Relaxed surfaces of Ti3O13Si2Al2 (P31m)

Miller indices refer to the conventional cell with roughly a = 4.8 Å, c = 10.9 Å. A slab's termination, or an adsorbate's site, needn't be the most stable one. Unless it was free, the lattice is the bulk crystal's, which may come from another functional.

A (11-21) slab (10 Al, 65 O, 10 Si and 15 Ti atoms), relaxed in r2SCAN with the first 34 atoms held:
100
Lattice="8.3823 0 0 -4.1911 11.1031 0 0 0 26.603" pbc="T T F"
O 4.191 2.33 11.119
Si 0 5.153 11.289
Ti 2.794 3.421 11.675
Ti 5.588 3.421 11.675
O 0 9.112 12.021
O -2.825 9.124 12.073
O 2.825 9.124 12.073
Ti 0 1.054 12.204
O -1.341 4.768 12.168
O 1.341 4.768 12.168
O 4.191 4.789 12.262
Al -1.397 10.297 12.619
Al 1.397 10.297 12.619
Si 4.191 8.801 12.953
O 1.405 0.374 13.187
O 4.191 0.371 13.174
O 6.977 0.374 13.187
O 4.191 7.228 13.305
O 2.772 2.849 13.443
O 5.61 2.849 13.443
O 0 2.857 13.48
Si 4.191 5.68 13.65
Ti -1.397 3.948 14.037
Ti 1.397 3.948 14.037
O 4.191 9.64 14.382
O -1.366 9.652 14.435
O 1.366 9.652 14.435
O 2.85 5.295 14.53
O 5.533 5.295 14.53
Ti 4.191 1.582 14.566
O 0 5.316 14.624
Al -2.794 10.824 14.981
Al 2.794 10.824 14.981
Si 0 9.329 15.315
O -0.02 9.206 7.325
O -2.883 8.085 7.36
O 2.782 7.769 7.485
O 3.46 3.661 7.714
Al 1.534 8.876 7.932
Al -1.619 9.116 7.911
Si 4.212 7.651 8.215
O 0.652 2.173 8.341
O 6.759 1.59 8.377
O 2.68 10.199 8.447
O -2.763 10.455 8.478
Ti 8.194 0.365 8.614
O 4.471 6.094 8.594
O 3.48 1.238 8.764
Si 4.178 4.572 8.845
Ti 2.314 2.669 8.885
Ti -1.128 3.038 9.305
O 5.585 3.962 9.519
O 1.296 8.498 9.736
O 4.188 8.502 9.699
O -1.356 8.621 9.706
O 0.014 4.439 9.829
O 2.98 4.297 9.934
Ti 4.112 0.664 10.317
Al 2.724 9.569 10.276
Al -2.809 9.658 10.27
O 4.128 10.992 10.523
Si -0.05 8.241 10.646
O 1.657 2.296 10.787
O 1.454 10.871 10.803
O -1.525 10.882 10.897
O 7.059 2.341 11.008
O -0.092 6.72 11.058
O 0.002 0.839 15.397
O 2.795 0.9 15.478
O 5.597 0.905 15.479
O 0.003 7.741 15.468
O 1.357 3.418 15.775
O 7.015 3.41 15.76
O 4.193 3.207 16.017
Si 0.002 6.253 15.954
Ti 2.819 4.385 16.586
Ti 5.564 4.388 16.588
O -0.007 10.098 16.718
Ti 0.023 2.022 16.839
O -2.791 10.205 16.767
O 2.793 10.218 16.774
O 4.192 5.514 16.929
O -1.32 5.987 16.896
O 1.324 5.992 16.898
O 4.183 7.977 17.173
Al 2.817 0.396 17.308
Al 5.604 0.428 17.314
Si 4.192 9.612 17.382
O 1.424 1.472 17.739
O 6.992 1.5 17.744
O 4.205 0.976 18.152
O 2.365 4.241 18.399
O 6.017 4.243 18.4
Ti -1.649 5.813 18.757
Ti 1.652 5.813 18.756
Si 4.19 7.768 18.814
O 4.194 9.42 19.035
O 2.858 7.027 19.366
O 5.527 7.03 19.36
O 0.002 5.792 19.508

A (10-10) slab (6 Al, 39 O, 6 Si and 9 Ti atoms), relaxed in r2SCAN:
60
Lattice="4.8395 0 0 0 10.8363 0 0 0 25.9207" pbc="T T F"
O 1.427 1.246 7.172
O 3.417 3.66 7.337
O 3.449 10.007 7.327
Ti 0.121 2.375 7.407
O 1.362 7.815 7.489
Al 4.804 8.881 7.702
O 1.017 3.514 8.597
Si 2.575 4.161 8.617
Ti 2.484 10.829 8.593
O 4.084 1.482 8.724
O 2.349 5.736 8.758
Si 2.246 7.354 8.783
O 3.83 7.869 8.809
O 0.823 9.957 8.839
O 3.262 3.639 10.05
O 3.212 9.983 10.147
O 1.626 1.534 10.199
Ti 0.006 2.422 10.175
O 1.542 7.893 10.195
Al 4.801 8.988 10.269
O 4.039 1.515 11.529
Ti 2.418 2.49 11.547
O 0.791 3.679 11.603
O 4.01 7.948 11.616
Al 2.389 8.981 11.55
O 0.799 10.017 11.575
Ti 4.807 0.06 12.96
O 1.665 1.549 12.96
O 3.32 3.673 12.96
Si 0.021 4.244 12.96
O 0.018 5.827 12.96
Si 4.825 7.438 12.96
O 1.55 7.967 12.96
O 3.202 10.015 12.96
O 0.791 3.679 14.318
O 4.01 7.948 14.304
O 0.799 10.017 14.345
O 4.039 1.515 14.392
Ti 2.418 2.49 14.374
Al 2.389 8.981 14.37
O 1.626 1.534 15.722
Ti 0.006 2.422 15.746
O 1.542 7.893 15.726
Al 4.801 8.988 15.652
O 3.212 9.983 15.773
O 3.262 3.639 15.871
Si 2.246 7.354 17.137
O 3.83 7.869 17.112
O 0.823 9.957 17.081
O 4.084 1.482 17.196
O 2.349 5.736 17.163
O 1.017 3.514 17.324
Si 2.575 4.161 17.304
Ti 2.484 10.829 17.328
Al 4.804 8.881 18.219
O 1.362 7.815 18.432
Ti 0.121 2.375 18.514
O 3.417 3.66 18.584
O 3.449 10.007 18.593
O 1.427 1.246 18.749

A (2-1-11) slab (10 Al, 65 O, 10 Si and 15 Ti atoms), relaxed in r2SCAN with the first 40 atoms held:
100
Lattice="8.3823 0 0 4.1911 11.1031 0 0 0 27.8284" pbc="T T F"
O 4.191 4.064 11.693
O 2.85 1.794 11.979
O 5.533 1.794 11.979
Si 4.191 5.637 12.044
O 8.382 1.773 12.073
O 5.61 10.618 12.317
O 11.154 10.618 12.317
Al 6.985 7.133 12.378
Al 9.779 7.133 12.378
O 8.382 10.61 12.354
Ti 4.191 8.994 12.793
Ti 2.794 0.257 13.322
Ti 5.588 0.257 13.322
O 5.596 7.96 13.394
O 8.382 7.963 13.38
O 11.169 7.96 13.394
Si 8.382 1.989 13.709
O 4.191 5.788 13.694
O 7.016 5.777 13.746
O 9.748 5.777 13.746
O 8.382 3.536 14.054
O 1.341 1.266 14.341
O 7.041 1.266 14.341
O 4.191 1.245 14.435
Si 8.382 5.11 14.406
Al 2.794 6.605 14.739
Al 5.588 6.605 14.739
O 4.191 10.082 14.716
O 6.963 10.091 14.678
O 9.801 10.091 14.678
Ti 8.382 8.466 15.155
O 4.191 7.435 15.742
Ti 5.588 10.833 15.684
Ti 11.176 10.833 15.684
O 6.977 7.432 15.755
O 9.787 7.432 15.755
Si 4.191 1.461 16.07
O 2.825 5.249 16.108
O 5.557 5.249 16.108
O 8.382 5.261 16.056
O 4.228 1.466 7.466
O 1.23 2.465 7.615
Ti 2.694 1.719 8.515
Ti 5.515 1.601 8.707
Si 8.73 3.07 8.885
O 4.377 7.249 8.949
O 7.209 2.39 8.997
O 7.215 6.755 8.999
O 8.653 4.625 9.138
O 9.905 6.964 9.151
O 2.671 0.191 9.542
Si 8.576 6.206 9.638
O 5.58 0.146 9.741
O 4.19 2.451 9.744
Al 5.814 7.31 9.85
O 8.367 0.161 10.001
O 1.457 2.469 9.957
Al 3.01 7.47 9.963
Ti 8.356 9.637 10.712
Ti 1.43 0.75 10.914
O 6.936 8.526 10.898
Ti 7.055 0.753 11.037
O 3.996 8.613 11.077
O 9.679 8.625 11.07
O 8.428 6.338 11.32
Si 4.178 2.531 11.433
O 2.842 6.285 11.378
O 5.577 6.275 11.37
O 4.155 3.024 16.303
O 5.58 0.754 16.543
O 2.841 0.707 16.587
O 8.446 0.739 16.743
Si 4.189 4.562 16.802
Al 6.916 6.011 17.113
O 5.627 9.52 17.1
O 11.233 9.652 17.125
Al 9.812 6.209 17.204
Ti 4.195 8.056 17.402
O 8.22 6.959 18.004
O 7.066 4.469 18.118
O 5.499 6.967 18.102
O 11.068 7.224 18.123
Si 8.495 1.003 18.402
Si 8.523 4.025 18.398
O 4.3 4.644 18.385
O 9.787 4.917 18.433
O 8.499 10.303 18.496
Ti 6.7 10.068 18.62
O 8.885 2.534 18.656
Ti 10.305 10.313 18.673
O 7.037 0.741 19.008
O 1.282 0.194 19.145
Al 4.964 5.823 19.514
Ti 7.65 7.194 19.807
O 6.672 8.821 19.832
O 10.91 9.19 19.849
Al 10.825 7.413 19.989
O 6.556 5.895 20.301
O 3.801 6.56 20.515
O 9.221 7.126 20.598

A (11-22) slab (10 Al, 65 O, 10 Si and 15 Ti atoms), relaxed in r2SCAN with the first 38 atoms held:
100
Lattice="8.3823 0 0 0 11.8678 0 0 0 25.2106" pbc="T T F"
O 0 2.021 10.601
O 2.772 2.005 10.566
O 5.61 2.005 10.566
O 1.405 11.396 10.808
O 4.191 11.391 10.795
O 6.977 11.396 10.808
Ti 1.397 3.201 10.93
Ti 6.985 3.201 10.93
O 2.85 4.619 11.144
O 5.533 4.619 11.144
Si 0 8.728 11.111
O 0 4.658 11.232
O 0 7.255 11.769
Ti 4.191 0.987 11.918
O 0 9.834 12.345
Si 0 5.807 12.415
O 2.825 9.856 12.394
O 5.557 9.856 12.394
Al 1.397 11.113 12.696
Al 6.985 11.113 12.696
O 1.419 2.992 12.776
O 4.191 3.007 12.811
O 6.963 2.992 12.776
O 0 0.51 13.005
O 2.786 0.515 13.017
O 5.596 0.515 13.017
Ti 2.794 4.187 13.139
Ti 5.588 4.187 13.139
Si 4.191 9.714 13.321
O 1.341 5.605 13.354
O 4.191 5.645 13.442
O 7.041 5.605 13.354
O 4.191 8.242 13.978
Ti 0 1.973 14.128
Si 4.191 6.794 14.625
O 1.366 10.842 14.603
O 4.191 10.82 14.554
O 7.016 10.842 14.603
O 0 3.395 6.457
O 0 8.008 7.768
O 4.191 1.155 7.936
Si 0 3.522 7.964
O 2.859 8.014 8.048
O 5.524 8.014 8.048
Ti 4.191 11.137 7.953
O 1.392 1.04 8.411
O 6.991 1.04 8.411
Al 1.354 8.845 8.395
Al 7.028 8.845 8.395
O 0 10.38 8.547
O 2.745 10.489 8.63
O 5.637 10.489 8.63
Ti 2.661 2.136 8.712
Ti 5.721 2.136 8.712
O 1.35 3.639 8.876
O 7.032 3.639 8.876
Si 4.191 7.781 8.919
O 4.191 3.653 8.978
O 4.191 6.289 9.578
Ti 0 11.837 9.603
Si 4.191 4.805 10.157
O 1.379 8.843 10.231
O 7.003 8.843 10.231
O 4.191 8.908 10.18
Al 2.768 10.109 10.554
Al 5.615 10.109 10.554
Al 2.765 0.185 14.886
Al 5.617 0.185 14.886
O 2.845 4.008 15.026
O 5.538 4.008 15.026
O 4.191 1.36 15.249
O 1.407 1.516 15.191
O 6.976 1.516 15.191
O 0 3.954 15.163
Ti 1.396 5.132 15.519
Ti 6.986 5.132 15.519
Si 0 10.639 15.507
O 2.878 6.675 15.62
O 5.505 6.675 15.62
O 0 6.552 15.732
O 0 9.114 15.976
Ti 4.191 3.558 16.519
O 0 11.684 16.735
O 2.822 0.037 16.841
O 5.56 0.037 16.841
Si 0 7.792 16.843
Si 4.191 1.053 16.922
Al 1.361 1.251 17.03
Al 7.021 1.251 17.03
O 2.999 2.319 17.344
O 5.383 2.319 17.344
O 1.644 5.084 17.266
O 6.738 5.084 17.266
O 4.191 5.075 17.442
Ti 2.737 6.579 17.545
Ti 5.645 6.579 17.545
O 0 2.04 17.758
O 1.338 7.712 17.757
O 7.044 7.712 17.757
O 4.191 7.352 18.342

A (11-22) slab (20 Al, 130 O, 20 Si and 30 Ti atoms), relaxed in r2SCAN with the first 76 atoms held:
200
Lattice="8.3823 0 0 0 23.7356 0 0 0 25.2106" pbc="T T F"
O 0 2.021 10.601
O 2.772 2.005 10.566
O 5.61 2.005 10.566
O 0 13.889 10.601
O 2.772 13.873 10.566
O 5.61 13.873 10.566
O 1.405 11.396 10.808
O 4.191 11.391 10.795
O 6.977 11.396 10.808
O 1.405 23.264 10.808
O 4.191 23.259 10.795
O 6.977 23.264 10.808
Ti 1.397 3.201 10.93
Ti 6.985 3.201 10.93
Ti 1.397 15.069 10.93
Ti 6.985 15.069 10.93
O 2.85 4.619 11.144
O 5.533 4.619 11.144
Si 0 8.728 11.111
O 2.85 16.486 11.144
O 5.533 16.486 11.144
Si 0 20.596 11.111
O 0 4.658 11.232
O 0 16.526 11.232
O 0 7.255 11.769
O 0 19.123 11.769
Ti 4.191 0.987 11.918
Ti 4.191 12.854 11.918
O 0 9.834 12.345
O 0 21.701 12.345
Si 0 5.807 12.415
O 2.825 9.856 12.394
O 5.557 9.856 12.394
Si 0 17.675 12.415
O 2.825 21.723 12.394
O 5.557 21.723 12.394
Al 1.397 11.113 12.696
Al 6.985 11.113 12.696
Al 1.397 22.981 12.696
Al 6.985 22.981 12.696
O 1.419 2.992 12.776
O 4.191 3.007 12.811
O 6.963 2.992 12.776
O 1.419 14.86 12.776
O 4.191 14.875 12.811
O 6.963 14.86 12.776
O 0 0.51 13.005
O 2.786 0.515 13.017
O 5.596 0.515 13.017
O 0 12.378 13.005
O 2.786 12.383 13.017
O 5.596 12.383 13.017
Ti 2.794 4.187 13.139
Ti 5.588 4.187 13.139
Ti 2.794 16.055 13.139
Ti 5.588 16.055 13.139
Si 4.191 9.714 13.321
Si 4.191 21.582 13.321
O 1.341 5.605 13.354
O 4.191 5.645 13.442
O 7.041 5.605 13.354
O 1.341 17.473 13.354
O 4.191 17.512 13.442
O 7.041 17.473 13.354
O 4.191 8.242 13.978
O 4.191 20.11 13.978
Ti 0 1.973 14.128
Ti 0 13.841 14.128
Si 4.191 6.794 14.625
O 1.366 10.842 14.603
O 4.191 10.82 14.554
O 7.016 10.842 14.603
Si 4.191 18.662 14.625
O 1.366 22.71 14.603
O 4.191 22.688 14.554
O 7.016 22.71 14.603
O 8.254 3.415 6.485
O 0.131 15.287 6.485
O 8.204 8.226 7.675
O 0.179 20.093 7.675
O 4.286 1.331 7.947
O 4.096 13.199 7.947
Si 8.136 3.103 7.968
Si 0.247 14.973 7.968
O 5.342 7.708 8.058
O 2.692 8.119 8.081
O 3.04 19.575 8.058
O 5.69 19.986 8.081
O 7.375 1.558 8.306
Al 6.727 8.649 8.349
Al 1.2 8.983 8.317
O 1.008 13.427 8.306
Al 1.655 20.516 8.349
Al 7.183 20.85 8.317
O 1.773 0.799 8.446
O 6.609 12.667 8.445
O 0.335 10.631 8.505
O 8.048 22.498 8.505
O 5.747 10.22 8.65
O 2.635 22.087 8.65
Ti 2.652 2.244 8.66
Ti 5.686 2.299 8.734
O 2.938 10.701 8.695
Ti 4.464 11.466 8.698
Ti 5.73 14.112 8.66
Ti 2.696 14.167 8.734
O 5.445 22.569 8.695
Ti 3.918 23.333 8.699
O 1.198 3.415 8.836
O 7.184 15.283 8.836
Si 4.003 7.764 8.92
Si 4.379 19.632 8.92
O 4.232 3.7 8.995
O 6.923 3.787 8.96
O 4.15 15.568 8.995
O 1.46 15.655 8.961
Ti 0.001 0.036 9.617
Ti -0.001 11.905 9.617
O 3.953 6.311 9.659
O 4.43 18.179 9.66
Si 4.185 4.845 10.19
O 7.015 8.758 10.215
O 1.331 8.877 10.188
O 4.148 8.887 10.2
Si 4.197 16.713 10.19
O 1.367 20.626 10.215
O 7.052 20.745 10.188
O 4.234 20.755 10.2
Al 2.72 10.077 10.526
Al 5.663 21.945 10.526
Al 5.69 9.954 10.581
Al 2.692 21.822 10.581
Al 2.763 0.186 14.893
Al 5.619 0.185 14.893
Al 2.763 12.052 14.893
Al 5.619 12.054 14.893
O 2.844 4.008 15.03
O 5.535 4.01 15.029
O 2.847 15.878 15.029
O 5.538 15.875 15.03
O 4.191 1.359 15.249
O 1.407 1.515 15.192
O 6.974 1.515 15.192
O -0.001 3.954 15.165
O 4.191 13.227 15.249
O 1.408 13.383 15.192
O 6.975 13.383 15.192
O 0.001 15.822 15.165
Ti 1.395 5.133 15.516
Ti 6.986 5.133 15.518
Si 0 10.641 15.509
Ti 1.396 17 15.518
Ti 6.987 17.001 15.516
Si 0 22.508 15.509
O 2.877 6.677 15.62
O 5.505 6.678 15.62
O 2.878 18.546 15.62
O 5.505 18.545 15.62
O -0.001 6.554 15.732
O 0.001 18.422 15.732
O -0.001 9.114 15.975
O 0.001 20.982 15.974
Ti 4.19 3.562 16.518
Ti 4.192 15.43 16.518
O 0 11.685 16.736
O 0 23.553 16.736
O 2.822 0.037 16.842
O 5.56 0.037 16.842
Si 0 7.793 16.843
O 2.822 11.905 16.842
O 5.56 11.905 16.842
Si 0.001 19.661 16.843
Si 4.191 1.057 16.924
Si 4.191 12.925 16.924
Al 1.362 1.254 17.031
Al 7.02 1.255 17.031
Al 1.362 13.122 17.031
Al 7.02 13.122 17.031
O 2.999 2.32 17.345
O 5.383 2.32 17.344
O 1.644 5.086 17.265
O 6.737 5.085 17.266
O 3 14.188 17.344
O 5.383 14.188 17.345
O 1.645 16.953 17.266
O 6.738 16.953 17.265
O 4.191 5.076 17.443
O 4.192 16.944 17.443
Ti 2.736 6.581 17.543
Ti 5.645 6.581 17.544
Ti 2.737 18.449 17.544
Ti 5.646 18.449 17.543
O 0 2.041 17.759
O 1.338 7.715 17.757
O 7.044 7.715 17.757
O 0 13.909 17.759
O 1.338 19.582 17.758
O 7.045 19.583 17.757
O 4.191 7.357 18.336
O 4.192 19.225 18.336
